Relaxed point defects in ZrSn2O6 (P-31m)

Each is one defect in a periodic cell, named by the atoms that it adds and removes. Nearby atoms may have rearranged, and its site needn't be the most stable one. Unless it was free, the lattice is the bulk crystal's, which may come from another functional.

Ni in place of one Sn atom (NiO48Sn15Zr8, charge -2, atomic moments summing to 2 μB), loosely relaxed in r2SCAN:
72
Lattice="10.5329 0 0 5.2665 9.1218 0 2.6332 -4.5609 9.158" pbc="T T T"
Zr 5.272 0.004 0.023
Zr 10.507 0.058 0.039
Zr 7.962 4.542 0.04
Zr 13.126 4.513 0.043
O 1.778 -0.004 1.173
O 7.039 0.026 1.194
O 4.356 1.517 1.193
O 9.681 1.503 1.175
O 7.008 3.018 1.174
O 12.289 3.07 1.176
O 9.628 4.545 1.172
O 4.403 4.552 1.191
O 7.024 6.095 1.192
O 12.279 6.099 1.175
O 9.675 7.573 1.193
O 14.907 7.59 1.19
Sn 2.546 1.567 2.287
Sn 7.987 1.569 2.286
Sn 5.265 3.016 2.286
Ni 10.534 3.04 2.285
Sn 10.531 5.981 2.286
Sn 5.268 6.081 2.287
Sn 7.922 7.613 2.287
Sn 13.146 7.61 2.287
O 6.126 -1.548 3.379
O 11.425 -1.528 3.382
O 3.498 0.029 3.38
O 8.753 -0.004 3.398
O 6.178 1.52 3.379
O 11.385 1.503 3.4
O 14.055 3.022 3.398
O 8.782 3.07 3.395
O 11.438 4.548 3.399
O 6.129 4.55 3.384
O 8.786 6.1 3.4
O 14.045 6.097 3.383
Zr 10.548 0.062 4.533
Zr 7.939 4.506 4.534
Zr 13.106 4.548 4.53
Zr 5.273 0.001 4.55
O 4.39 -1.524 5.759
O 9.646 -1.534 5.754
O 7.024 0.002 5.764
O 12.305 -0.001 5.764
O 4.384 1.525 5.759
O 9.636 1.53 5.777
O 7.019 3.021 5.768
O 12.276 3.022 5.772
O 14.931 4.546 5.757
O 9.681 4.566 5.771
O 7.022 6.087 5.755
O 12.288 6.099 5.767
Sn 10.529 -3.048 6.83
Sn 5.277 -3.035 6.866
Sn 7.914 -1.513 6.866
Sn 13.161 -1.53 6.853
Sn 7.892 1.518 6.9
Sn 13.167 1.52 6.865
Sn 10.524 3.038 6.877
Sn 15.8 3.04 6.865
O 3.53 -3.022 7.961
O 8.782 -3.041 7.967
O 6.159 -1.532 7.966
O 11.411 -1.544 7.954
O 8.762 -0.003 7.978
O 14.023 -0.003 7.958
O 6.136 1.535 7.974
O 11.42 1.532 7.967
O 8.783 3.035 7.975
O 14.046 3.033 7.971
O 11.409 4.561 7.971
O 16.66 4.565 7.962

Ni in place of one Sn atom (NiO48Sn15Zr8, charge +2, atomic moments summing to 1.9 μB), loosely relaxed in r2SCAN:
72
Lattice="10.5329 0 0 5.2665 9.1218 0 2.6332 -4.5609 9.158" pbc="T T T"
Zr 2.65 4.561 0.012
Zr 10.49 9.079 0.005
O 7.055 -0.027 1.127
O 6.998 3.007 1.115
O 1.787 -0.013 1.213
O 4.403 1.496 1.204
O 9.835 1.609 1.218
O 12.261 2.975 1.219
O 4.407 4.535 1.198
O 12.239 6.04 1.234
O 7.016 6.088 1.191
O 9.677 7.463 1.209
O 14.912 7.584 1.179
O 9.322 4.304 1.632
Sn 7.981 1.519 2.097
Sn 2.665 1.512 2.313
Ni 10.753 2.942 2.279
Sn 5.307 3.013 2.297
Sn 5.26 6.074 2.286
Sn 7.923 7.584 2.3
Sn 13.162 7.604 2.28
Sn 10.557 6.027 2.438
O 9.024 3.482 2.829
O 8.814 0.07 3.316
O 11.452 4.386 3.295
O 6.181 -1.54 3.427
O 11.425 -1.546 3.398
O 3.531 -0.011 3.392
O 11.444 1.538 3.419
O 6.305 1.551 3.358
O 14.104 3.01 3.411
O 6.175 4.558 3.377
O 14.049 6.101 3.396
O 8.796 6.137 3.48
Zr 5.278 0.025 4.58
Zr 10.53 -0.047 4.595
Zr 13.225 4.536 4.572
Zr 7.806 4.721 4.683
O 7.041 -0.01 5.748
O 9.612 1.556 5.697
O 12.276 3.002 5.732
O 7.018 3.064 5.745
O 9.646 4.547 5.721
O 12.253 6.048 5.732
O 4.378 -1.494 5.793
O 9.632 -1.53 5.794
O 12.291 -0.006 5.782
O 4.396 1.531 5.78
O 14.953 4.575 5.776
O 6.979 6.147 5.801
Sn 5.247 -3.051 6.848
Sn 7.848 -1.552 6.842
Sn 7.874 1.53 6.821
Sn 10.52 3.025 6.83
Sn 10.499 -3.028 6.939
Sn 13.169 -1.489 6.932
Sn 13.165 1.513 6.872
Sn 15.798 3.054 6.89
O 8.706 -0.003 7.948
O 3.512 -3.048 7.953
O 8.73 -3.045 7.977
O 6.121 -1.545 7.977
O 11.404 -1.516 8.019
O 6.141 1.523 7.971
O 11.391 1.501 7.964
O 8.784 3.009 7.953
O 14.033 3.028 7.96
O 11.374 4.532 7.956
O 16.684 4.576 7.991
O 13.974 0.021 8.064
Zr 10.372 0.029 9.072
Zr 7.948 4.538 9.154

Ni in place of one Sn atom (NiO48Sn15Zr8, charge +4, atomic moments summing to 3.6 μB), loosely relaxed in r2SCAN:
72
Lattice="10.5329 0 0 5.2665 9.1218 0 2.6332 -4.5609 9.158" pbc="T T T"
Zr 5.277 0.003 -0.001
O 9.745 3.495 1.018
O 6.999 6.069 1.143
O 14.953 7.598 1.149
O 1.719 0.003 1.222
O 7.088 0.079 1.184
O 4.386 1.515 1.193
O 4.411 4.574 1.16
O 12.276 6.098 1.214
O 9.708 7.493 1.187
O 9.713 2.106 1.268
O 7.039 3.071 1.26
O 12.336 3.106 1.351
Sn 7.931 7.532 2.224
Sn 13.217 7.665 2.245
Sn 2.673 1.444 2.304
Sn 5.231 3.058 2.289
Sn 5.265 6.074 2.291
Sn 7.84 1.574 2.396
Sn 10.652 6.149 2.451
Ni 10.648 3.002 2.626
O 8.917 0.095 3.259
O 13.968 3.05 3.322
O 8.812 5.94 3.253
O 11.465 -1.56 3.382
O 6.244 -1.453 3.435
O 3.486 -0.081 3.38
O 6.105 1.576 3.441
O 11.353 4.515 3.415
O 6.116 4.569 3.411
O 14.044 6.136 3.38
O 11.44 1.614 3.462
O 8.877 3.025 3.549
Zr 10.569 -0.141 4.619
Zr 5.214 0.011 4.614
Zr 13.204 4.617 4.594
Zr 7.814 4.678 4.669
O 7.036 -0.01 5.717
O 9.634 1.571 5.654
O 12.292 3.01 5.713
O 7.001 3.078 5.749
O 4.348 -1.544 5.78
O 9.611 -1.541 5.754
O 12.3 0.007 5.77
O 4.366 1.547 5.773
O 9.605 4.584 5.817
O 14.929 4.593 5.76
O 12.226 6.061 5.755
O 6.994 6.152 5.81
Sn 7.88 1.527 6.739
Sn 7.835 -1.547 6.828
Sn 10.563 3.047 6.806
Sn 5.229 -3.038 6.918
Sn 10.506 -3.031 6.911
Sn 13.166 -1.488 6.936
Sn 13.158 1.531 6.889
Sn 15.782 3.072 6.853
O 11.361 -1.496 7.95
O 8.713 0.009 7.902
O 6.184 1.579 7.933
O 8.806 2.968 7.927
O 8.75 -3.001 7.976
O 6.114 -1.498 7.975
O 14.017 0.033 8.036
O 11.373 1.497 7.951
O 14.052 3.05 7.965
O 11.383 4.539 7.985
O 16.694 4.581 7.987
O 3.505 -2.983 8.084
Zr 10.343 -0.007 9.045
Zr 7.989 4.399 9.022
Zr 5.335 0.122 9.084

Ni in place of one Sn atom (NiO48Sn15Zr8, charge -4, atomic moments summing to 1.9 μB), relaxed in r2SCAN:
72
Lattice="10.5329 0 0 5.2665 9.1218 0 2.6332 -4.5609 9.158" pbc="T T T"
Zr 5.278 0.007 0.026
Zr 10.505 0.056 0.037
Zr 7.962 4.536 0.038
Zr 13.126 4.51 0.043
O 1.77 0.005 1.158
O 7.03 0.037 1.195
O 4.352 1.513 1.187
O 9.663 1.482 1.158
O 7.017 3.013 1.173
O 12.287 3.083 1.175
O 4.4 4.542 1.176
O 9.616 4.567 1.157
O 7.026 6.092 1.179
O 12.278 6.095 1.168
O 9.687 7.571 1.179
O 14.9 7.6 1.179
Sn 2.541 1.568 2.287
Sn 7.991 1.569 2.285
Sn 5.263 3.012 2.286
Ni 10.533 3.047 2.284
Sn 10.53 5.981 2.287
Sn 5.271 6.08 2.286
Sn 7.926 7.616 2.287
Sn 13.142 7.61 2.286
O 6.119 -1.546 3.384
O 11.425 -1.528 3.397
O 3.503 0.041 3.396
O 8.751 0.004 3.401
O 6.186 1.51 3.38
O 11.389 1.479 3.413
O 14.051 3.025 3.404
O 8.774 3.069 3.398
O 6.138 4.537 3.396
O 11.452 4.567 3.412
O 8.791 6.085 3.413
O 14.039 6.101 3.396
Zr 5.279 0.005 4.548
Zr 10.543 0.065 4.534
Zr 7.939 4.501 4.534
Zr 13.105 4.552 4.531
O 4.393 -1.524 5.747
O 14.931 4.545 5.746
O 7.026 6.083 5.745
O 9.644 -1.528 5.75
O 7.025 0.003 5.76
O 12.3 0.005 5.762
O 4.379 1.519 5.753
O 9.637 1.531 5.781
O 7.025 3.018 5.766
O 12.275 3.026 5.769
O 9.68 4.557 5.766
O 12.298 6.101 5.769
Sn 10.53 -3.049 6.817
Sn 13.163 -1.527 6.839
Sn 5.278 -3.036 6.866
Sn 7.915 -1.513 6.869
Sn 7.891 1.515 6.914
Sn 13.169 1.522 6.864
Sn 10.526 3.037 6.889
Sn 15.8 3.04 6.864
O 11.412 -1.545 7.95
O 3.523 -3.019 7.963
O 8.786 -3.042 7.973
O 6.163 -1.524 7.969
O 8.767 -0.01 7.987
O 14.024 -0.005 7.961
O 6.131 1.534 7.984
O 11.422 1.524 7.968
O 8.785 3.036 7.985
O 14.037 3.032 7.976
O 11.412 4.561 7.982
O 16.658 4.569 7.963

Ni in place of one Sn atom (NiO48Sn15Zr8, charge -3, atomic moments summing to 1.1 μB), loosely relaxed in r2SCAN:
72
Lattice="10.5329 0 0 5.2665 9.1218 0 2.6332 -4.5609 9.158" pbc="T T T"
Zr 5.274 0.007 0.025
Zr 10.506 0.055 0.039
Zr 7.959 4.541 0.036
Zr 13.131 4.511 0.041
O 1.776 0 1.162
O 7.035 0.029 1.195
O 4.357 1.516 1.193
O 9.667 1.483 1.164
O 7.01 3.014 1.177
O 12.305 3.076 1.169
O 4.405 4.546 1.191
O 9.611 4.574 1.158
O 7.019 6.096 1.188
O 12.281 6.099 1.172
O 9.678 7.572 1.183
O 14.902 7.591 1.188
Sn 2.546 1.565 2.288
Sn 7.988 1.568 2.286
Sn 5.264 3.01 2.287
Ni 10.536 3.043 2.285
Sn 10.53 5.982 2.285
Sn 5.27 6.082 2.287
Sn 7.926 7.615 2.287
Sn 13.141 7.612 2.285
O 6.125 -1.547 3.379
O 11.425 -1.534 3.386
O 3.499 0.031 3.391
O 8.749 -0.001 3.397
O 6.179 1.516 3.379
O 11.398 1.473 3.413
O 14.056 3.024 3.401
O 8.761 3.069 3.404
O 6.128 4.546 3.385
O 11.451 4.565 3.408
O 8.789 6.094 3.408
O 14.042 6.102 3.383
Zr 5.277 0.002 4.549
Zr 10.547 0.061 4.535
Zr 7.936 4.506 4.534
Zr 13.106 4.554 4.532
O 14.932 4.548 5.749
O 4.393 -1.527 5.761
O 9.643 -1.533 5.752
O 7.026 0.001 5.759
O 12.307 -0.001 5.771
O 4.378 1.518 5.758
O 9.639 1.535 5.776
O 7.018 3.02 5.763
O 12.276 3.023 5.769
O 9.683 4.565 5.769
O 7.027 6.088 5.755
O 12.289 6.101 5.769
Sn 10.529 -3.049 6.827
Sn 5.278 -3.036 6.866
Sn 7.915 -1.513 6.866
Sn 13.163 -1.528 6.852
Sn 7.891 1.518 6.904
Sn 13.169 1.521 6.865
Sn 10.526 3.039 6.878
Sn 15.798 3.039 6.865
O 3.529 -3.02 7.96
O 8.783 -3.039 7.972
O 6.161 -1.532 7.965
O 11.416 -1.544 7.955
O 8.761 -0.007 7.981
O 14.023 -0.003 7.961
O 6.137 1.534 7.982
O 11.42 1.535 7.961
O 8.788 3.038 7.975
O 14.037 3.031 7.973
O 11.408 4.564 7.969
O 16.657 4.565 7.968

Ni in place of one Sn atom (NiO48Sn15Zr8, charge +1, atomic moments summing to 2.7 μB), loosely relaxed in r2SCAN:
72
Lattice="10.5329 0 0 5.2665 9.1218 0 2.6332 -4.5609 9.158" pbc="T T T"
Zr 5.277 0.016 0.016
Zr 10.533 0.009 0.006
Zr 2.647 4.545 0.01
O 1.757 0.004 1.183
O 7.064 0.035 1.19
O 4.369 1.526 1.186
O 7.021 3.03 1.192
O 12.271 3.05 1.151
O 4.412 4.558 1.186
O 7.028 6.082 1.19
O 12.282 6.07 1.203
O 9.669 7.549 1.178
O 14.912 7.609 1.191
O 9.74 1.651 1.251
O 9.707 4.378 1.265
Sn 2.58 1.556 2.264
Sn 7.953 1.561 2.312
Sn 5.265 3.026 2.291
Ni 10.533 3.007 2.28
Sn 10.539 6.016 2.284
Sn 5.265 6.088 2.294
Sn 7.918 7.609 2.279
Sn 13.151 7.613 2.292
O 11.329 1.64 3.326
O 11.359 4.375 3.295
O 6.133 -1.569 3.391
O 11.424 -1.51 3.382
O 3.473 0.03 3.38
O 8.779 0.008 3.387
O 6.165 1.527 3.392
O 14.04 3.026 3.385
O 8.793 3.059 3.419
O 6.121 4.56 3.396
O 8.794 6.068 3.364
O 14.03 6.083 3.386
Zr 5.256 0.006 4.557
Zr 10.538 0.022 4.563
Zr 7.898 4.545 4.563
Zr 13.193 4.532 4.583
O 9.657 -1.516 5.744
O 12.277 6.069 5.732
O 4.379 -1.525 5.763
O 7.034 0.005 5.751
O 12.293 0.018 5.755
O 4.382 1.521 5.777
O 9.648 1.542 5.776
O 7.014 3.036 5.771
O 12.277 3.022 5.764
O 14.927 4.548 5.758
O 9.691 4.565 5.755
O 7.018 6.1 5.761
Sn 10.532 -3.036 6.846
Sn 7.898 -1.525 6.829
Sn 5.277 -3.034 6.864
Sn 13.161 -1.514 6.857
Sn 7.892 1.523 6.871
Sn 13.165 1.523 6.878
Sn 10.538 3.042 6.89
Sn 15.8 3.039 6.881
O 8.78 -3.027 7.946
O 3.524 -3.023 7.97
O 6.16 -1.526 7.954
O 11.414 -1.531 7.97
O 8.767 -0.008 7.961
O 14 0 7.999
O 6.154 1.537 7.978
O 11.416 1.513 7.993
O 14.05 3.035 7.977
O 8.778 3.052 7.978
O 11.407 4.566 7.976
O 16.67 4.58 7.975
Zr 10.487 -0.023 9.139

Ni in place of one Sn atom (NiO48Sn15Zr8, charge +3, atomic moments summing to 2.7 μB), loosely relaxed in r2SCAN:
72
Lattice="10.5329 0 0 5.2665 9.1218 0 2.6332 -4.5609 9.158" pbc="T T T"
O 7.054 -0.044 1.128
O 7.013 3.02 1.127
O 1.777 0.001 1.235
O 4.435 1.507 1.18
O 9.799 1.545 1.219
O 12.239 2.977 1.223
O 4.408 4.545 1.19
O 12.248 6.041 1.238
O 7.022 6.083 1.196
O 9.675 7.461 1.216
O 14.913 7.566 1.178
O 9.385 4.25 1.633
Sn 7.952 1.503 2.11
Sn 2.728 1.488 2.271
Sn 5.314 3.028 2.292
Ni 10.777 2.993 2.255
Sn 5.263 6.075 2.292
Sn 7.922 7.582 2.301
Sn 13.172 7.604 2.288
Sn 10.572 6.053 2.457
O 9.045 3.485 2.821
O 8.811 0.07 3.332
O 11.415 1.57 3.342
O 6.195 -1.521 3.438
O 11.423 -1.539 3.402
O 3.524 -0.012 3.397
O 6.286 1.557 3.362
O 14.07 3.02 3.366
O 11.456 4.459 3.36
O 6.17 4.567 3.384
O 14.06 6.113 3.412
O 8.793 6.128 3.466
Zr 5.281 0.017 4.587
Zr 13.209 4.568 4.578
Zr 10.481 -0.133 4.65
Zr 7.805 4.737 4.69
O 9.63 1.552 5.669
O 12.257 2.96 5.676
O 7.017 3.066 5.727
O 9.627 4.558 5.747
O 9.621 -1.552 5.817
O 4.373 -1.503 5.804
O 7.044 -0.023 5.758
O 12.269 -0.015 5.776
O 4.387 1.527 5.764
O 14.953 4.587 5.773
O 6.975 6.148 5.823
O 12.252 6.056 5.761
Sn 7.889 1.537 6.78
Sn 10.527 3.027 6.816
Sn 5.24 -3.056 6.872
Sn 7.836 -1.56 6.88
Sn 13.171 -1.485 6.942
Sn 13.157 1.512 6.859
Sn 15.79 3.054 6.853
Sn 10.499 -3.044 6.971
O 8.709 0.01 7.938
O 6.158 1.543 7.944
O 8.791 2.99 7.944
O 14.035 3.023 7.939
O 3.509 -3.031 8.006
O 8.736 -3.043 7.997
O 6.104 -1.533 7.998
O 11.407 -1.522 8.034
O 11.387 1.501 7.953
O 11.378 4.522 7.955
O 16.688 4.553 7.99
O 13.979 0.031 8.062
Zr 10.361 0.037 9.06
Zr 5.317 0.086 9.121
Zr 7.934 4.487 9.145
Zr 13.137 4.491 9.155

Ni in place of one Sn atom (NiO120Sn39Zr20), relaxed in r2SCAN:
180
Lattice="-5.2665 9.1218 9.158 -5.2665 -9.1218 9.158 10.5329 9.1218 4.579" pbc="T T T"
O 0.777 1.641 3.345
O -1.6 3.062 3.346
O -1.756 -3.017 3.383
O -1.76 0.009 3.389
O 3.5 3.031 3.393
Zr -0.013 0.039 4.567
Zr 2.595 4.528 4.568
Zr -2.594 4.55 4.567
O -0.885 -1.514 5.763
O 1.758 0.01 5.758
O -0.896 1.535 5.78
O 1.743 3.015 5.78
O -0.86 4.567 5.781
O 4.378 4.552 5.756
O 1.738 6.081 5.76
O 7.014 6.101 5.755
O 4.383 7.597 5.759
O 7.071 9.166 5.758
Sn -2.633 -1.522 6.866
Sn -2.639 1.519 6.887
Sn 2.628 1.513 6.884
Sn -0.005 3.04 6.882
Sn 5.26 3.041 6.861
Sn 0 6.086 6.885
Sn 5.26 6.078 6.851
Sn 2.63 7.602 6.863
Sn 7.894 7.622 6.856
Sn 7.985 10.691 6.867
O -4.372 -7.587 7.955
O -4.411 -4.554 7.956
O -1.767 -3.041 7.972
O -4.385 -1.533 7.967
O 0.882 -1.531 7.969
O -1.773 -0.005 7.983
O -4.391 1.526 7.977
O 0.876 1.524 7.983
O -1.754 3.034 7.985
O 3.516 3.028 7.976
O -4.396 4.56 7.972
O 0.864 4.561 7.982
O 6.13 4.564 7.957
O -1.75 6.097 7.985
O 3.513 6.092 7.962
O -4.384 7.607 7.973
O 0.883 7.601 7.976
O 6.143 7.599 7.954
O 3.506 9.124 7.966
O 6.208 10.665 7.975
Zr 7.899 4.568 9.146
Zr 5.28 9.133 9.148
Zr -5.254 -9.083 9.168
Zr -2.677 -4.573 9.169
Zr -5.269 -0.019 9.166
Zr -0.007 -0.011 9.167
Zr -2.635 4.567 9.17
Zr 2.632 4.563 9.158
Zr -0.015 9.132 9.168
O -0.894 -4.572 10.346
O -3.522 -3.045 10.348
O 1.766 -0.01 10.347
O 4.388 1.524 10.334
O 1.748 3.029 10.34
O 4.4 4.562 10.334
O 7.014 6.096 10.331
O 4.381 7.601 10.339
O -3.507 9.13 10.346
O 1.758 9.125 10.35
O 7.033 9.125 10.348
O -0.944 10.664 10.34
O 4.385 10.654 10.34
O 1.738 12.149 10.341
O 7.032 12.151 10.339
O 4.401 13.685 10.346
O -3.67 -6.06 10.39
O -0.897 -1.538 10.355
O -3.508 -0.007 10.359
O -0.882 1.527 10.351
O -3.514 3.03 10.351
O -0.866 4.563 10.358
O -3.513 6.104 10.354
O 1.751 6.091 10.353
O -0.878 7.598 10.361
Ni -5.269 -6.084 11.447
Sn -5.268 -3.141 11.448
Sn 2.636 1.514 11.434
Sn -5.267 3.043 11.447
Sn 5.269 3.041 11.434
Sn -5.268 6.099 11.448
Sn 5.264 6.086 11.431
Sn 2.633 10.645 11.446
Sn -2.721 10.691 11.448
Sn -0.02 12.149 11.441
Sn 5.272 12.163 11.442
Sn 5.275 15.206 11.448
Sn -0.015 -3.052 11.452
Sn -2.652 -1.532 11.462
Sn 2.632 -1.524 11.457
Sn -2.631 1.515 11.455
Sn 0.004 3.04 11.455
Sn 0.004 6.078 11.465
Sn -2.63 7.622 11.458
Sn 2.634 7.602 11.452
O -4.451 -4.711 12.504
O -7.014 -3.043 12.548
O -7.027 -0.007 12.537
O 0.89 1.528 12.547
O -7.02 3.03 12.543
O 3.522 3.018 12.538
O -4.402 4.568 12.549
O 0.875 10.647 12.543
O 3.518 12.155 12.546
O 0.858 13.671 12.546
O -1.773 -3.051 12.554
O -4.403 -1.589 12.557
O 0.879 -1.537 12.554
O -1.768 -0.007 12.558
O 3.507 0.009 12.557
O -4.386 1.524 12.551
O -1.748 3.029 12.557
O 0.886 4.551 12.56
O -1.75 6.1 12.561
O 3.526 6.081 12.556
O -4.387 7.618 12.552
O 0.881 7.596 12.556
O 3.499 9.122 12.552
O -1.806 9.165 12.556
O 3.521 15.21 12.551
Zr -5.266 -0.019 13.729
Zr 0.014 0.006 13.74
Zr 2.667 4.531 13.748
Zr -2.633 4.561 13.74
Zr -0.016 9.127 13.733
Zr 2.631 13.682 13.733
O -6.15 -1.533 14.928
O -3.502 0.001 14.921
O -6.144 1.526 14.917
O -0.877 1.526 14.931
O -3.52 3.033 14.927
O 1.764 3.033 14.923
O -0.861 4.55 14.928
O -6.139 4.56 14.923
O -3.524 6.089 14.923
O 1.769 6.072 14.92
O 4.4 7.533 14.918
O -0.882 7.585 14.92
O 1.765 9.115 14.916
O -0.892 10.649 14.927
O 4.384 10.645 14.923
O 1.746 12.151 14.917
O 4.399 13.691 14.924
O 4.385 16.74 14.922
O 4.487 1.642 14.969
O 4.447 4.412 14.972
Sn -7.902 -1.522 16.028
Sn -7.896 1.519 16.008
Sn -2.635 1.523 16.028
Sn -5.273 3.041 16.031
Sn 0.017 3.027 16.033
Sn -5.278 6.084 16.026
Sn 0.012 6.07 16.023
Sn -2.636 7.597 16.017
Sn 2.649 7.591 16.012
Sn 2.629 10.638 16.019
O -7.035 0.002 17.124
O -4.387 1.532 17.133
O -7.034 3.028 17.134
O -1.741 3.027 17.133
O 0.89 4.549 17.128
O -4.403 4.563 17.128
O -1.746 6.086 17.124
O 0.895 7.584 17.119
O -1.768 9.111 17.127
O 0.88 10.649 17.122
Zr -2.635 4.562 18.316
Zr 0.005 9.112 18.308
O -3.524 6.087 19.509
O 1.765 6.081 19.501
O -0.885 7.59 19.504
O 1.771 9.117 19.491
O 1.751 12.156 19.488

Ni in place of one Sn atom (NiO120Sn39Zr20, charge -1, atomic moments summing to 1 μB), relaxed in r2SCAN:
180
Lattice="-5.2665 9.1218 9.158 -5.2665 -9.1218 9.158 10.5329 9.1218 4.579" pbc="T T T"
O 0.804 1.599 3.349
O -1.758 -3.022 3.382
O -1.765 0.004 3.4
O 3.518 3.024 3.403
O -1.765 3.061 3.433
Zr 2.578 4.523 4.549
Zr 0.003 0.056 4.552
Zr -2.606 4.518 4.556
O -0.878 -1.515 5.758
O 1.768 0.006 5.763
O -0.896 1.528 5.788
O 1.743 3.011 5.783
O -0.859 4.563 5.789
O 4.383 4.552 5.758
O 1.737 6.08 5.762
O 7.016 6.101 5.758
O 4.382 7.595 5.761
O 7.06 9.166 5.77
Sn -2.623 -1.525 6.862
Sn -2.646 1.516 6.885
Sn 2.629 1.513 6.885
Sn -0.007 3.037 6.882
Sn 5.26 3.041 6.859
Sn -0.004 6.082 6.882
Sn 5.261 6.074 6.851
Sn 2.627 7.595 6.862
Sn 7.892 7.625 6.863
Sn 7.976 10.701 6.892
O -4.411 -4.558 7.948
O -4.374 -7.592 7.95
O -1.747 -3.03 7.959
O -4.38 -1.531 7.964
O 0.886 -1.53 7.972
O -1.775 -0.003 7.985
O -4.396 1.519 7.986
O 0.877 1.522 7.985
O -1.757 3.031 7.988
O 3.517 3.026 7.977
O -4.408 4.56 7.991
O 0.864 4.558 7.984
O 6.132 4.561 7.958
O -1.752 6.094 7.99
O 3.515 6.089 7.965
O -4.391 7.61 7.982
O 0.883 7.594 7.975
O 6.139 7.593 7.958
O 3.498 9.118 7.966
O 6.165 10.646 7.968
Zr 7.901 4.566 9.147
Zr 5.274 9.131 9.15
Zr -5.267 -9.066 9.184
Zr -2.665 -4.605 9.182
Zr -5.27 -0.03 9.169
Zr -0.01 -0.013 9.165
Zr -2.638 4.565 9.169
Zr 2.632 4.561 9.158
Zr -0.01 9.13 9.167
O -3.506 -6.064 10.308
O -0.858 -4.567 10.344
O -3.524 -3.042 10.344
O 1.764 -0.01 10.346
O 4.387 1.523 10.334
O 1.747 3.026 10.339
O 4.399 4.559 10.333
O 7.014 6.093 10.327
O 4.38 7.595 10.341
O -3.501 9.124 10.337
O 7.028 9.119 10.349
O -0.902 10.646 10.349
O 4.38 10.651 10.348
O 1.747 12.147 10.345
O -0.894 -1.535 10.357
O -3.508 -0.008 10.358
O -0.882 1.527 10.352
O -3.515 3.024 10.354
O -0.87 4.561 10.357
O -3.513 6.099 10.356
O 1.748 6.089 10.35
O -0.875 7.592 10.357
O 1.764 9.119 10.351
O 7.003 12.143 10.369
O 4.389 13.684 10.36
Ni -5.264 -6.107 11.447
Sn -5.27 -3.165 11.446
Sn 2.635 1.514 11.433
Sn -5.268 3.038 11.448
Sn 5.271 3.038 11.435
Sn -5.269 6.095 11.449
Sn 5.267 6.084 11.436
Sn -2.711 10.698 11.427
Sn -0.011 12.151 11.445
Sn -0.009 -3.048 11.453
Sn -2.657 -1.538 11.458
Sn 2.632 -1.523 11.457
Sn -2.63 1.509 11.456
Sn 0.003 3.042 11.456
Sn 0.002 6.074 11.465
Sn -2.628 7.623 11.453
Sn 2.635 7.595 11.453
Sn 2.632 10.639 11.45
Sn 5.261 12.161 11.461
Sn 5.272 15.21 11.458
O -4.423 -4.713 12.5
O -7.029 -0.007 12.54
O 0.886 1.523 12.544
O -7.021 3.025 12.542
O 3.521 3.012 12.535
O -4.402 4.564 12.548
O -4.382 7.609 12.549
O -1.792 9.162 12.545
O -1.766 -3.051 12.553
O -7.013 -3.04 12.553
O -4.406 -1.591 12.554
O 0.882 -1.535 12.558
O -1.769 -0.013 12.558
O 3.499 0.008 12.558
O -4.386 1.518 12.551
O -1.752 3.027 12.556
O 0.877 4.552 12.557
O -1.752 6.1 12.559
O 3.525 6.083 12.553
O 0.881 7.595 12.555
O 3.498 9.116 12.555
O 0.883 10.647 12.553
O 3.51 12.149 12.558
O 0.868 13.674 12.55
O 3.516 15.212 12.557
Zr -5.267 -0.031 13.727
Zr 0.016 0.005 13.744
Zr -2.633 4.562 13.737
Zr -0.018 9.125 13.731
Zr 2.63 13.684 13.739
Zr 2.685 4.527 13.768
O -6.156 -1.532 14.932
O -3.502 -0.005 14.919
O -6.14 1.519 14.91
O -0.886 1.526 14.923
O -3.513 3.027 14.917
O 1.745 3.024 14.915
O -6.13 4.56 14.905
O -0.872 4.553 14.926
O -3.518 6.089 14.92
O 1.76 6.075 14.923
O 4.402 7.535 14.922
O -0.885 7.586 14.919
O 1.765 9.11 14.918
O -0.889 10.644 14.93
O 4.382 10.641 14.925
O 1.748 12.149 14.919
O 4.399 13.686 14.928
O 4.381 16.734 14.926
O 4.471 1.614 14.977
O 4.411 4.423 14.964
Sn -7.913 -1.524 16.033
Sn -7.89 1.516 16.011
Sn -2.635 1.518 16.025
Sn -5.264 3.04 16.014
Sn 0.008 3.03 16.03
Sn -5.276 6.087 16.019
Sn 0.005 6.074 16.024
Sn -2.635 7.598 16.021
Sn 2.652 7.584 16.019
Sn 2.626 10.632 16.02
O -7.03 -0.003 17.125
O -4.384 1.529 17.127
O -7.005 3.021 17.107
O -1.751 3.026 17.131
O -4.393 4.561 17.116
O 0.853 4.556 17.132
O -1.751 6.088 17.127
O 0.89 7.588 17.12
O -1.766 9.111 17.131
O 0.878 10.649 17.122
Zr -2.635 4.56 18.317
Zr 0.007 9.111 18.311
O -3.519 6.089 19.509
O 1.742 6.094 19.518
O -0.89 7.593 19.505
O 1.771 9.12 19.491
O 1.754 12.152 19.486
